Relaxed point defects in HfSn3O8 (P2/c)

Each is one defect in a periodic cell, named by the atoms that it adds and removes. Nearby atoms may have rearranged, and its site needn't be the most stable one. Unless it was free, the lattice is the bulk crystal's, which may come from another functional.

One interstitial Sn atom (Hf8O64Sn25, charge +4), loosely relaxed in r2SCAN:
97
Lattice="-9.5598 -5.7403 -0.0621 9.5598 -5.7403 0.0621 0.0316 -5.7403 10.4752" pbc="T T T"
O -1.107 -6.29 0.329
O -1.304 -9.183 0.403
O 3.486 -9.18 0.428
O -5.866 -6.302 0.37
O -1.281 -3.399 0.404
O 3.651 -6.3 0.456
O 8.453 -6.305 0.472
O 3.527 -3.431 0.483
Sn -2.4 -7.57 1.228
Sn -4.785 -4.747 1.247
Hf -0.003 -10.453 1.319
Sn -7.149 -7.584 1.275
Sn 2.407 -7.625 1.335
Hf 0.017 -4.73 1.277
Sn 7.148 -7.573 1.367
Sn 4.77 -4.761 1.36
O -3.532 -9.136 2.124
O -8.503 -6.334 2.134
O -3.514 -3.44 2.129
O 1.311 -9.18 2.237
O -3.656 -6.284 2.165
O 1.113 -6.315 2.164
O 1.294 -3.438 2.185
O 5.907 -6.27 2.3
O 3.701 -10.845 3.031
O -6.084 -7.947 2.99
O -1.284 -7.942 2.958
O -1.052 -5.139 2.991
O -1.098 -10.828 3.07
O 8.228 -7.99 3.071
O 3.482 -7.936 3.083
O 3.742 -5.076 3.123
Sn -2.413 -9.456 3.751
Sn -2.422 -3.894 3.799
Hf -0.003 -12.483 3.862
Sn 2.46 -9.537 3.92
Sn -4.778 -6.677 3.867
Hf 0.073 -6.719 3.885
Sn 2.352 -3.787 3.88
Sn 4.798 -6.693 3.967
O 1.161 -10.894 4.755
O -8.314 -7.984 4.788
O -3.447 -7.978 4.79
O 6.059 -8.033 4.838
O -3.671 -5.156 4.806
O 1.151 -5.143 4.803
O -3.661 -10.782 4.907
O 1.246 -8.108 4.953
O -6.083 -9.077 5.487
O 3.657 -12.072 5.641
O 8.272 -9.379 5.593
O -1.004 -6.409 5.615
O -1.139 -12.196 5.696
O -1.311 -9.365 5.66
O 3.482 -9.233 5.702
O 3.661 -6.32 5.66
Sn 2.382 -13.354 6.549
Sn -2.389 -10.878 6.516
Sn -5.193 -10.419 6.539
Hf 0.435 -10.359 6.485
Sn -2.388 -7.528 6.488
Hf 0.07 -4.802 6.537
Sn 4.742 -10.572 6.571
Sn 7.162 -8.022 6.557
Sn 2.454 -7.637 6.608
O -3.658 -12.206 7.31
O -3.512 -9.385 7.35
O 1.104 -12.027 7.403
O -8.186 -9.238 7.37
O -3.738 -6.403 7.412
O 6.051 -9.364 7.539
O 1.126 -6.358 7.453
O 1.386 -9.125 7.594
O -1.121 -10.756 8.113
O -1.285 -13.752 8.215
O 3.546 -13.787 8.239
O -1.356 -7.961 8.212
O -5.924 -10.914 8.296
O 3.65 -10.893 8.297
O 8.501 -10.864 8.302
O 3.593 -7.995 8.293
Hf 0.022 -12.458 9.151
Sn -4.739 -12.448 9.163
Sn 4.746 -12.421 9.215
Sn -7.178 -9.528 9.165
Hf 0.029 -6.708 9.186
Sn 7.202 -9.618 9.257
Sn 2.496 -9.536 9.279
Sn -2.379 -9.444 9.251
O -3.437 -13.72 9.999
O -8.48 -10.826 10.002
O -3.645 -10.842 9.975
O 1.06 -10.811 9.979
O 1.329 -13.67 10.058
O 5.883 -10.882 10.119
O -3.509 -7.949 10.064
O 1.376 -7.938 10.091

One interstitial Sn atom (Hf8O64Sn25, charge +2), loosely relaxed in r2SCAN:
97
Lattice="-9.5598 -5.7403 -0.0621 9.5598 -5.7403 0.0621 0.0316 -5.7403 10.4752" pbc="T T T"
O -1.33 -9.182 0.363
O -5.858 -6.317 0.377
O -1.115 -6.325 0.429
O 3.643 -6.29 0.424
O 8.495 -6.34 0.447
O -1.289 -3.442 0.433
O 3.527 -9.136 0.496
O 3.492 -3.451 0.466
Sn -7.164 -7.57 1.234
Hf -0.015 -10.445 1.279
Sn -2.432 -7.621 1.25
Sn 7.144 -7.587 1.325
Sn -4.768 -4.763 1.251
Hf -0.022 -4.749 1.315
Sn 2.411 -7.582 1.379
Sn 4.767 -4.752 1.352
O -8.482 -6.305 2.118
O -3.515 -3.445 2.129
O -3.508 -9.167 2.157
O 1.294 -9.188 2.195
O -3.643 -6.298 2.176
O 5.83 -6.328 2.2
O 1.255 -3.404 2.155
O 1.11 -6.296 2.26
O -6.064 -7.927 2.934
O 3.702 -10.873 3.026
O -1.074 -10.796 2.985
O -1.302 -7.913 2.999
O 3.47 -7.994 3.073
O 8.191 -7.938 3.055
O -1.021 -5.062 3.099
O 3.663 -5.077 3.096
Sn -2.362 -9.499 3.834
Sn -2.46 -3.805 3.824
Sn 2.33 -3.678 3.819
Hf -0.052 -12.413 3.875
Sn 2.376 -9.622 3.887
Sn -4.748 -6.692 3.871
Hf 0.029 -6.719 3.926
Sn 4.765 -6.701 3.924
O -3.49 -10.974 4.625
O 1.059 -10.865 4.826
O 1.22 -8.091 4.839
O -3.501 -8.021 4.837
O -8.351 -7.924 4.753
O -3.632 -5.158 4.782
O 5.999 -8.022 4.856
O 1.213 -5.065 4.97
O -6.225 -9.089 5.475
O -1.115 -12.11 5.644
O 3.473 -9.399 5.621
O -1.355 -9.245 5.644
O 8.206 -9.193 5.598
O 3.51 -6.667 5.599
O 3.729 -12.101 5.652
O -1.047 -6.307 5.662
Sn -4.22 -10.392 6.44
Sn -2.422 -13.418 6.49
Sn 2.373 -13.287 6.521
Sn -6.84 -10.811 6.5
Hf -0.058 -10.551 6.527
Sn -2.324 -7.596 6.546
Sn 4.821 -10.567 6.562
Sn 2.346 -8.011 6.564
Hf -0.239 -4.666 6.562
O -8.157 -9.379 7.348
O 1.234 -6.363 7.345
O -3.632 -6.322 7.428
O -3.596 -12.123 7.47
O 1.033 -12.147 7.453
O 1.277 -9.38 7.55
O 6.085 -9.25 7.452
O -3.35 -9.036 7.568
O -1.216 -13.837 8.164
O -1.156 -7.957 8.239
O 3.466 -13.718 8.272
O -1.103 -10.881 8.284
O 3.692 -10.902 8.274
O 8.462 -10.874 8.34
O 3.512 -8.06 8.275
O -6.065 -10.925 8.421
Sn -4.791 -12.438 9.117
Hf -0.038 -12.461 9.179
Sn 4.795 -12.436 9.194
Sn 7.136 -9.553 9.205
Sn -2.302 -9.525 9.211
Hf 0.075 -6.694 9.19
Sn 2.449 -9.623 9.256
Sn -7.139 -9.455 9.274
O -3.473 -13.702 9.998
O -8.472 -10.801 9.983
O -3.675 -10.829 9.99
O -3.446 -7.947 10.033
O 1.306 -13.674 10.134
O 1.082 -10.87 10.078
O 5.883 -10.853 10.101
O 1.369 -7.968 10.053

One interstitial Sn atom (Hf8O64Sn25, charge +3, atomic moments summing to 0.9 μB), loosely relaxed in r2SCAN:
97
Lattice="-9.5598 -5.7403 -0.0621 9.5598 -5.7403 0.0621 0.0316 -5.7403 10.4752" pbc="T T T"
O -5.909 -6.271 0.302
O -1.317 -9.18 0.362
O -1.116 -6.319 0.433
O 3.648 -6.283 0.43
O -1.292 -3.437 0.422
O 3.529 -9.135 0.48
O 8.496 -6.335 0.466
O 3.504 -3.442 0.468
Sn -7.152 -7.57 1.229
Sn -4.773 -4.762 1.239
Hf -0.006 -10.453 1.277
Sn -2.416 -7.624 1.261
Sn 7.142 -7.585 1.329
Hf -0.018 -4.733 1.32
Sn 2.399 -7.573 1.37
Sn 4.779 -4.748 1.353
O -8.46 -6.304 2.126
O -3.528 -3.435 2.121
O -3.493 -9.175 2.167
O 1.293 -9.184 2.193
O -3.653 -6.299 2.151
O 5.858 -6.307 2.227
O 1.271 -3.397 2.187
O 1.103 -6.292 2.267
O -6.03 -7.947 2.941
O 3.701 -10.883 3.016
O -1.053 -10.824 3.004
O -1.305 -7.928 3.016
O 3.46 -7.987 3.074
O 8.212 -7.942 3.05
O -1.034 -5.071 3.09
O 3.665 -5.104 3.09
Sn -2.358 -9.529 3.845
Sn -2.467 -3.799 3.802
Sn 2.397 -3.703 3.824
Hf -0.007 -12.445 3.884
Sn 2.38 -9.622 3.876
Sn -4.725 -6.685 3.863
Hf 0.008 -6.718 3.923
Sn 4.761 -6.709 3.919
O -3.593 -10.925 4.694
O 1.079 -10.866 4.833
O -8.208 -7.955 4.787
O -3.521 -8.049 4.842
O 5.996 -8.008 4.844
O -3.623 -5.156 4.778
O 1.282 -8.035 4.852
O 1.141 -5.032 4.963
O -1.098 -12.107 5.62
O 3.518 -9.375 5.595
O -6.05 -9.349 5.636
O 8.198 -9.141 5.558
O 3.757 -12.137 5.659
O -1.354 -9.246 5.65
O 3.65 -6.518 5.739
O -1.08 -6.294 5.663
Sn -2.433 -13.382 6.47
Hf -0.049 -10.551 6.536
Sn -4.312 -10.388 6.464
Sn -2.352 -7.609 6.532
Sn 2.409 -13.282 6.574
Sn 4.837 -10.568 6.562
Sn 2.406 -8.023 6.572
Sn 2.453 -5.14 6.551
Hf -0.389 -4.635 6.589
O -8.223 -9.373 7.346
O -3.629 -12.063 7.414
O 6.089 -9.228 7.442
O 1.149 -6.436 7.374
O -3.628 -6.32 7.433
O 1.029 -12.152 7.457
O 1.304 -9.384 7.542
O -3.44 -9.047 7.554
O -1.221 -13.846 8.132
O -5.881 -10.787 8.132
O -1.203 -7.983 8.228
O 3.471 -13.716 8.284
O -1.121 -10.887 8.275
O 3.695 -10.897 8.268
O 3.511 -8.038 8.296
O 8.422 -10.893 8.379
Sn -4.774 -12.434 9.098
Hf -0.044 -12.466 9.185
Sn 4.805 -12.423 9.203
Sn -2.32 -9.527 9.203
Sn 7.122 -9.536 9.214
Hf 0.035 -6.736 9.212
Sn 2.448 -9.633 9.27
Sn -7.118 -9.464 9.261
O -3.462 -13.681 9.996
O -8.444 -10.829 9.951
O -3.703 -10.822 9.961
O -3.446 -7.945 10.032
O 1.307 -13.689 10.119
O 1.079 -10.882 10.081
O 5.885 -10.845 10.106
O 1.354 -7.99 10.065

O in place of one Hf atom (Hf7O65Sn24, charge +2, atomic moments summing to 1.5 μB), loosely relaxed in r2SCAN:
96
Lattice="-9.5598 -5.7403 -0.0621 9.5598 -5.7403 0.0621 0.0316 -5.7403 10.4752" pbc="T T T"
O -1.218 -9.057 0.271
O -5.947 -6.315 0.328
O -1.089 -6.359 0.38
O 3.727 -6.319 0.397
O 8.34 -6.347 0.448
O -1.324 -3.509 0.383
O 3.534 -3.493 0.418
O 3.415 -9.227 0.505
Sn -7.119 -7.702 1.277
Sn -2.432 -7.588 1.257
Sn 2.428 -7.562 1.265
Sn -4.829 -4.796 1.273
Hf -0.001 -4.76 1.304
Sn 4.811 -4.791 1.328
Sn 7.09 -7.738 1.355
O 0.021 -10.201 2.026
O -3.396 -9.273 2.096
O -8.468 -6.561 2.151
O -3.748 -6.355 2.161
O 1.057 -6.437 2.194
O 5.868 -6.382 2.236
O 1.362 -3.58 2.23
O -3.546 -3.52 2.199
O 0.887 -9.27 2.479
O 3.615 -10.89 3.047
O -0.879 -10.698 3.031
O -5.995 -8.056 2.992
O 3.386 -8.047 3.02
O -1.393 -7.898 3.023
O 3.687 -5.184 3.024
O -1.069 -5.116 3.03
O 8.222 -7.984 3.057
Hf 0.102 -12.559 3.884
Sn -2.45 -9.461 3.902
Sn -4.806 -6.689 3.905
Sn 4.767 -6.73 3.937
Sn -2.393 -3.842 3.902
Hf -0.004 -6.726 3.959
Sn 2.449 -3.87 3.964
Sn 2.452 -9.602 4.071
O -3.653 -10.865 4.735
O 1.125 -10.913 4.812
O -8.211 -8.039 4.794
O -3.531 -7.971 4.823
O 6.055 -8.007 4.838
O -3.691 -5.134 4.775
O 1.106 -5.136 4.831
O 1.329 -8.012 4.867
O -1.072 -12.082 5.581
O -6.025 -9.226 5.611
O -1.292 -9.212 5.588
O 3.685 -12.06 5.685
O 3.563 -9.198 5.707
O 8.267 -9.233 5.683
O -1.074 -6.344 5.676
O 3.701 -6.344 5.652
Sn -2.372 -13.366 6.471
Sn -4.732 -10.524 6.483
Hf 0.015 -10.505 6.516
Sn -2.378 -7.653 6.516
Hf 0.038 -4.741 6.547
Sn 2.441 -13.394 6.574
Sn 4.828 -10.521 6.579
Sn 2.433 -7.643 6.587
O -3.648 -12.077 7.39
O 1.109 -12.104 7.411
O -8.203 -9.222 7.406
O -3.465 -9.222 7.398
O 6.1 -9.207 7.448
O 1.089 -6.381 7.423
O -3.607 -6.314 7.413
O 1.346 -9.248 7.452
O -1.283 -13.712 8.22
O -5.833 -10.851 8.206
O -1.052 -10.852 8.247
O -1.292 -7.988 8.247
O 3.556 -13.709 8.291
O 3.765 -10.85 8.313
O 3.516 -7.984 8.299
O 8.586 -10.826 8.419
Sn -4.759 -12.419 9.107
Hf 0.038 -12.448 9.132
Sn -2.383 -9.587 9.119
Sn -7.075 -9.52 9.108
Sn 7.174 -9.537 9.149
Hf 0.049 -6.762 9.132
Sn 4.86 -12.422 9.167
Sn 2.44 -9.576 9.181
O -8.323 -10.922 9.947
O -3.495 -13.727 10.017
O -3.672 -10.872 10.041
O -3.498 -8.03 10.024
O 1.356 -13.72 10.07
O 1.131 -10.866 10.061
O 6.023 -10.908 10.12
O 1.336 -7.993 10.088

O in place of one Hf atom (Hf7O65Sn24, charge -2), loosely relaxed in r2SCAN:
96
Lattice="-9.5598 -5.7403 -0.0621 9.5598 -5.7403 0.0621 0.0316 -5.7403 10.4752" pbc="T T T"
O -5.848 -6.381 0.376
O 3.71 -6.371 0.45
O 8.323 -6.409 0.435
O -1.348 -3.513 0.407
O 3.493 -3.537 0.438
O 3.423 -9.277 0.538
O -1.152 -6.22 0.455
Sn -2.386 -7.648 1.22
Sn -7.118 -7.688 1.27
Sn 7.136 -7.666 1.332
Sn 2.397 -7.649 1.32
Sn -4.782 -4.82 1.277
Sn 4.804 -4.802 1.323
Hf 0.021 -4.711 1.281
O -0.075 -9.972 2.025
O -3.378 -9.3 2.096
O -3.686 -6.374 2.173
O 1.097 -6.37 2.172
O -3.512 -3.504 2.175
O -8.28 -6.486 2.274
O 5.861 -6.372 2.253
O 1.359 -3.535 2.263
O 0.99 -9.077 2.587
O -5.953 -8.076 2.996
O -1.416 -7.875 3.039
O 3.689 -5.157 3.044
O -1.025 -5.103 3.03
O 3.698 -10.873 3.09
O -0.816 -10.636 3.073
O 3.416 -8.038 3.063
O 8.247 -7.957 3.069
Hf 0.136 -12.496 3.844
Sn -2.4 -9.489 3.908
Hf 0.047 -6.766 3.897
Sn -4.768 -6.711 3.911
Sn 4.747 -6.717 3.942
Sn -2.374 -3.852 3.863
Sn 2.436 -3.842 3.978
Sn 2.416 -9.632 4.056
O -3.663 -10.866 4.742
O -8.219 -8.021 4.813
O -3.502 -8.001 4.846
O 6.036 -8.024 4.798
O -3.673 -5.144 4.785
O 1.117 -5.147 4.812
O 1.144 -10.928 4.914
O 1.346 -7.991 4.899
O -1.102 -12.084 5.546
O -1.278 -9.259 5.631
O 8.249 -9.274 5.646
O -6.036 -9.231 5.63
O -1.068 -6.383 5.607
O 3.684 -12.104 5.695
O 3.537 -9.224 5.714
O 3.698 -6.363 5.673
Sn -2.402 -13.394 6.408
Sn -4.741 -10.528 6.495
Sn 2.397 -13.406 6.623
Hf -0.012 -10.603 6.607
Sn 4.806 -10.548 6.587
Sn -2.323 -7.666 6.552
Sn 2.389 -7.654 6.621
Hf 0.025 -4.804 6.552
O -3.676 -12.111 7.36
O -8.222 -9.263 7.396
O -3.457 -9.243 7.398
O 6.059 -9.221 7.44
O -3.658 -6.372 7.404
O 1.051 -6.398 7.417
O 1.033 -12.189 7.503
O 1.339 -9.31 7.45
O -1.313 -13.718 8.054
O -5.829 -10.868 8.205
O 3.539 -13.769 8.309
O -1.104 -10.926 8.309
O 3.692 -10.902 8.299
O 8.465 -10.857 8.298
O -1.268 -8.001 8.268
O 3.478 -8.006 8.322
Sn -4.774 -12.429 9.098
Sn -2.364 -9.559 9.134
Sn 4.816 -12.446 9.188
Sn -7.138 -9.6 9.153
Sn 2.382 -9.611 9.204
Sn 7.19 -9.529 9.154
Hf -0.122 -12.642 9.284
Hf 0.024 -6.583 9.361
O -8.318 -10.946 9.89
O -3.556 -13.735 10.006
O -3.676 -10.864 10.012
O -3.546 -8.051 10.041
O 1.421 -13.698 10.075
O 1.089 -10.925 10.055
O 5.905 -10.852 10.063
O 1.298 -8.075 10.137
O -1.139 -14.468 10.465

O in place of one Hf atom (Hf7O65Sn24, charge -4), loosely relaxed in r2SCAN:
96
Lattice="-9.5598 -5.7403 -0.0621 9.5598 -5.7403 0.0621 0.0316 -5.7403 10.4752" pbc="T T T"
O -1.164 -8.83 0.072
O 8.248 -6.473 0.219
O -5.801 -6.368 0.365
O 3.673 -6.353 0.426
O -1.346 -3.506 0.377
O 3.519 -3.523 0.415
O 3.469 -9.251 0.504
O -1.125 -6.246 0.467
Sn -7.072 -7.676 1.249
Sn -2.369 -7.679 1.223
Sn 7.17 -7.636 1.333
Sn -4.747 -4.789 1.257
Sn 4.794 -4.812 1.321
Hf 0.009 -4.675 1.313
Sn 2.402 -7.659 1.373
O -3.441 -9.265 2.105
O 1.155 -6.23 2.142
O -3.66 -6.362 2.165
O 5.817 -6.398 2.201
O -3.462 -3.506 2.164
O 1.397 -3.509 2.213
O -0.777 -11.068 2.34
O -8.123 -6.441 2.281
O 1.187 -8.78 2.54
O -5.908 -8.062 2.989
O 8.34 -8.07 2.996
O -1.395 -7.952 3.033
O -1.027 -5.158 3.028
O 3.742 -10.803 3.075
O 3.58 -7.966 3.09
O 3.708 -5.109 3.061
O -1.671 -11.163 3.53
Hf 0.058 -12.308 3.719
Hf 0.146 -6.861 3.789
Sn -2.503 -9.423 3.945
Sn -4.786 -6.648 3.891
Sn -2.332 -3.85 3.86
Sn 2.395 -9.527 3.953
Sn 4.805 -6.654 3.983
Sn 2.423 -3.787 3.961
O -3.768 -10.783 4.826
O 1.07 -10.805 4.824
O -8.227 -7.972 4.76
O 6.129 -7.965 4.8
O 1.147 -5.157 4.758
O -3.658 -5.114 4.787
O -3.528 -7.922 4.864
O 1.352 -7.968 4.969
O -1.016 -6.415 5.548
O -6.064 -9.212 5.64
O -1.316 -9.25 5.649
O -0.968 -12.181 5.719
O 3.675 -12.079 5.686
O 8.257 -9.306 5.666
O 3.54 -9.228 5.68
O 3.707 -6.364 5.718
Sn -2.359 -13.411 6.455
Sn -4.785 -10.497 6.549
Sn -2.301 -7.624 6.541
Hf 0.058 -4.841 6.481
Sn 2.356 -13.392 6.58
Hf -0.019 -10.585 6.58
Sn 4.805 -10.531 6.579
Sn 2.433 -7.679 6.631
O -3.661 -12.101 7.371
O -8.236 -9.261 7.376
O -3.468 -9.206 7.405
O -3.653 -6.355 7.403
O 1.098 -6.394 7.4
O 1.089 -12.134 7.533
O 1.363 -9.311 7.46
O 6.082 -9.228 7.456
O -1.3 -13.716 8.131
O -5.834 -10.858 8.249
O 8.487 -10.864 8.236
O -1.233 -8.009 8.221
O 3.53 -13.759 8.273
O -1.092 -10.9 8.306
O 3.705 -10.89 8.295
O 3.519 -8.014 8.33
Sn -4.734 -12.429 9.102
Sn -2.354 -9.528 9.119
Sn 4.804 -12.453 9.185
Sn -7.153 -9.555 9.157
Sn 2.391 -9.613 9.205
Sn 7.236 -9.569 9.178
Hf -0.078 -12.591 9.284
Hf 0.072 -6.583 9.294
O -8.32 -10.921 9.877
O -3.521 -13.74 9.999
O -3.639 -10.857 9.999
O -3.551 -8.05 10.035
O 1.44 -13.654 10.064
O 1.069 -10.877 10.058
O 5.888 -10.849 10.053
O 1.337 -8.041 10.11

O in place of one Hf atom (Hf7O65Sn24, charge -6), loosely relaxed in r2SCAN:
96
Lattice="-9.5598 -5.7403 -0.0621 9.5598 -5.7403 0.0621 0.0316 -5.7403 10.4752" pbc="T T T"
O -1.269 -9.01 0.189
O 8.331 -6.384 0.288
O 3.57 -6.283 0.35
O 3.477 -9.203 0.446
O -5.825 -6.314 0.359
O -1.141 -6.253 0.437
O 3.511 -3.453 0.4
O -1.342 -3.441 0.37
Sn -2.383 -7.708 1.22
Sn -7.13 -7.603 1.244
Sn 2.395 -7.65 1.349
Sn 4.745 -4.784 1.307
Sn -4.744 -4.734 1.254
Hf -0.063 -4.639 1.348
Sn 7.241 -7.475 1.471
O -3.449 -9.312 2.13
O 5.559 -6.519 2.074
O -3.655 -6.356 2.113
O 1.12 -6.242 2.124
O 1.418 -3.515 2.147
O -8.312 -6.371 2.194
O -3.438 -3.481 2.175
O 1.202 -8.821 2.475
O -1.726 -11.602 2.896
O -1.063 -2.528 2.894
O -5.991 -8.006 2.959
O -1.379 -7.994 2.989
O -1.059 -5.242 3.034
O 3.748 -10.848 3.057
O 3.504 -8.005 3.116
O 3.677 -5.112 3.052
Hf 0.017 -12.263 3.755
Sn -2.168 -9.778 3.806
Hf 0.131 -6.921 3.762
Sn 2.284 -9.674 3.948
Sn -4.694 -6.732 3.855
Sn -2.312 -3.873 3.858
Sn 2.397 -3.808 3.923
Sn 4.778 -6.703 3.951
O -0.169 -10.251 4.172
O -8.312 -8.07 4.714
O -3.444 -8.046 4.727
O 1.148 -5.213 4.72
O -3.691 -10.866 4.754
O 6.154 -7.981 4.776
O -3.619 -5.142 4.767
O 1.298 -8.081 4.984
O 1.609 -11.265 5.121
O -1.006 -6.447 5.531
O -6.071 -9.215 5.577
O 3.559 -9.233 5.643
O -1 -12.201 5.677
O 3.912 -12.225 5.723
O 8.245 -9.32 5.687
O 3.713 -6.363 5.686
O -1.522 -9.32 5.826
Hf 0.033 -10.528 6.358
Hf 0.076 -4.851 6.445
Sn -2.365 -13.413 6.467
Sn 2.324 -13.287 6.456
Sn -4.739 -10.462 6.468
Sn 4.814 -10.534 6.546
Sn -2.386 -7.63 6.467
Sn 2.444 -7.688 6.597
O -3.658 -12.072 7.344
O -8.235 -9.219 7.284
O 1.36 -9.289 7.442
O 6.076 -9.21 7.443
O 1.117 -6.386 7.365
O -3.608 -6.289 7.424
O 1.067 -12.103 7.51
O -3.587 -9.121 7.465
O -1.323 -13.66 8.187
O 3.476 -13.674 8.222
O -5.827 -10.81 8.182
O -1.062 -10.797 8.228
O 8.512 -10.797 8.22
O -1.289 -7.885 8.21
O 3.7 -10.85 8.265
O 3.525 -7.971 8.31
Sn -4.747 -12.356 9.087
Sn -7.164 -9.481 9.068
Sn -2.336 -9.441 9.105
Hf -0.054 -12.425 9.203
Sn 4.801 -12.442 9.174
Sn 2.386 -9.571 9.194
Sn 7.216 -9.551 9.178
Hf 0.054 -6.535 9.266
O -8.295 -10.873 9.798
O -3.534 -13.688 9.973
O 1.373 -13.626 10.034
O -3.647 -10.793 9.983
O 5.854 -10.822 10.042
O 1.041 -10.793 10.073
O -3.508 -7.963 10.067
O 1.344 -7.97 10.072

O in place of one Hf atom (Hf7O65Sn24, charge +3, atomic moments summing to 2.4 μB), loosely relaxed in r2SCAN:
96
Lattice="-9.5598 -5.7403 -0.0621 9.5598 -5.7403 0.0621 0.0316 -5.7403 10.4752" pbc="T T T"
O -1.276 -9.142 0.346
O -5.945 -6.304 0.322
O -1.076 -6.346 0.379
O 3.736 -6.326 0.393
O 8.316 -6.346 0.423
O -1.32 -3.501 0.378
O 3.557 -3.528 0.397
O 3.41 -9.224 0.507
Sn -7.038 -7.741 1.229
Sn 7.088 -7.736 1.345
Sn -2.426 -7.568 1.251
Sn 2.433 -7.553 1.263
Sn -4.826 -4.783 1.27
Hf -0.007 -4.755 1.289
Sn 4.834 -4.814 1.323
O 0.093 -10.322 2.068
O -3.383 -9.274 2.083
O -8.561 -6.705 2.103
O 1.072 -6.411 2.195
O 5.871 -6.387 2.243
O -3.756 -6.35 2.159
O -3.546 -3.513 2.2
O 1.327 -3.476 2.239
O 0.868 -9.316 2.479
O 3.567 -10.906 3.022
O -0.873 -10.741 3.02
O -5.998 -8.044 2.982
O 3.381 -8.045 3.025
O -1.378 -7.897 3.014
O 3.684 -5.168 3.012
O -1.064 -5.102 3.023
O 8.217 -7.97 3.059
Sn -2.452 -9.447 3.897
Sn -4.811 -6.677 3.901
Sn 4.763 -6.723 3.939
Sn -2.4 -3.842 3.9
Hf 0.014 -12.605 4.021
Hf 0.002 -6.712 3.961
Sn 2.454 -3.857 3.966
Sn 2.458 -9.598 4.088
O -3.651 -10.856 4.727
O 1.095 -10.924 4.785
O -8.208 -8.035 4.816
O -3.527 -7.955 4.812
O 6.055 -8.001 4.84
O -3.703 -5.122 4.767
O 1.108 -5.119 4.824
O 1.329 -8.012 4.871
O -1.097 -12.077 5.617
O -6.017 -9.206 5.605
O -1.292 -9.207 5.577
O 3.7 -6.324 5.647
O 3.675 -12.047 5.676
O 3.564 -9.191 5.716
O 8.288 -9.191 5.662
O -1.073 -6.325 5.671
Sn -2.404 -13.382 6.496
Sn -4.731 -10.508 6.479
Hf 0.02 -10.465 6.53
Sn -2.375 -7.644 6.509
Hf 0.042 -4.725 6.55
Sn 2.457 -13.386 6.592
Sn 4.828 -10.523 6.58
Sn 2.444 -7.622 6.588
O -3.648 -12.063 7.387
O 1.111 -12.086 7.4
O -8.2 -9.212 7.413
O -3.464 -9.211 7.391
O 1.349 -9.228 7.447
O 1.094 -6.367 7.425
O -3.611 -6.318 7.404
O 6.104 -9.22 7.456
O -1.281 -13.712 8.227
O -5.83 -10.847 8.205
O -1.047 -10.842 8.243
O -1.283 -7.993 8.234
O 3.544 -13.706 8.311
O 3.767 -10.861 8.305
O 3.526 -7.981 8.298
O 8.601 -10.825 8.417
Sn -4.747 -12.411 9.099
Hf 0.044 -12.44 9.119
Sn -2.386 -9.583 9.112
Sn -7.081 -9.529 9.117
Hf 0.054 -6.768 9.126
Sn 4.868 -12.43 9.163
Sn 2.447 -9.586 9.158
Sn 7.186 -9.543 9.157
O -3.49 -13.724 10.016
O -8.304 -10.947 9.986
O -3.665 -10.871 10.044
O -3.504 -8.043 10.023
O 1.318 -13.744 10.094
O 1.145 -10.865 10.059
O 6.041 -10.927 10.118
O 1.364 -7.992 10.082

O in place of one Hf atom (Hf7O65Sn24, charge +1, atomic moments summing to 0.7 μB), loosely relaxed in r2SCAN:
96
Lattice="-9.5598 -5.7403 -0.0621 9.5598 -5.7403 0.0621 0.0316 -5.7403 10.4752" pbc="T T T"
O -1.233 -9.088 0.27
O -5.915 -6.318 0.34
O -1.083 -6.372 0.388
O 8.352 -6.411 0.397
O 3.702 -6.328 0.405
O -1.335 -3.54 0.38
O 3.526 -3.495 0.426
O 3.412 -9.233 0.501
Sn -7.117 -7.693 1.266
Sn 7.153 -7.663 1.319
Sn -2.433 -7.595 1.255
Sn 2.415 -7.584 1.269
Sn -4.801 -4.771 1.268
Hf 0.002 -4.754 1.292
Sn 4.801 -4.795 1.327
O 0.058 -10.247 2.023
O -3.405 -9.268 2.099
O -8.364 -6.524 2.243
O 1.059 -6.435 2.185
O 5.86 -6.372 2.232
O -3.727 -6.34 2.163
O 1.355 -3.562 2.236
O -3.519 -3.48 2.174
O 0.921 -9.279 2.475
O -0.874 -10.715 3.034
O -5.985 -8.056 2.99
O 3.385 -8.043 3.024
O -1.384 -7.908 3.011
O 3.681 -5.18 3.028
O -1.065 -5.113 3.022
O 3.65 -10.863 3.052
O 8.243 -7.971 3.062
Hf 0.105 -12.555 3.901
Sn -2.442 -9.468 3.895
Sn -4.799 -6.678 3.897
Hf 0.004 -6.724 3.947
Sn 4.768 -6.733 3.933
Sn -2.387 -3.821 3.882
Sn 2.446 -3.861 3.966
Sn 2.447 -9.605 4.073
O -3.653 -10.863 4.731
O 1.124 -10.905 4.837
O -8.213 -8.043 4.809
O -3.52 -7.965 4.814
O 6.058 -8.002 4.839
O -3.686 -5.12 4.77
O 1.109 -5.139 4.82
O 1.326 -8.005 4.864
O -1.071 -12.086 5.591
O -6.021 -9.226 5.613
O -1.296 -9.219 5.582
O 3.682 -12.062 5.676
O 3.551 -9.184 5.711
O 8.272 -9.241 5.678
O -1.076 -6.349 5.653
O 3.701 -6.347 5.651
Sn -2.364 -13.382 6.474
Sn -4.733 -10.535 6.481
Hf 0.005 -10.5 6.528
Sn -2.369 -7.65 6.518
Sn 2.441 -13.393 6.579
Sn 4.814 -10.515 6.572
Sn 2.403 -7.622 6.606
Hf 0.051 -4.769 6.564
O -3.646 -12.088 7.386
O 1.1 -12.109 7.416
O 1.35 -9.262 7.444
O -8.202 -9.221 7.408
O -3.47 -9.225 7.384
O 6.089 -9.206 7.445
O 1.076 -6.369 7.445
O -3.626 -6.32 7.403
O -1.289 -13.718 8.233
O -5.828 -10.852 8.207
O -1.289 -8.009 8.23
O 3.553 -13.708 8.29
O -1.059 -10.86 8.253
O 3.723 -10.868 8.288
O 3.521 -7.982 8.299
O 8.554 -10.816 8.378
Hf 0.03 -12.454 9.135
Sn -4.753 -12.421 9.108
Sn -2.389 -9.571 9.115
Sn 7.16 -9.566 9.149
Sn -7.073 -9.525 9.102
Sn 4.847 -12.417 9.175
Sn 2.433 -9.561 9.181
Hf -0.055 -6.727 9.267
O -3.485 -13.726 10.015
O -8.266 -10.957 9.965
O -3.667 -10.87 10.03
O -3.527 -8.042 10.025
O 1.343 -13.739 10.069
O 1.132 -10.872 10.054
O 5.918 -10.855 10.079
O 1.338 -8.001 10.094
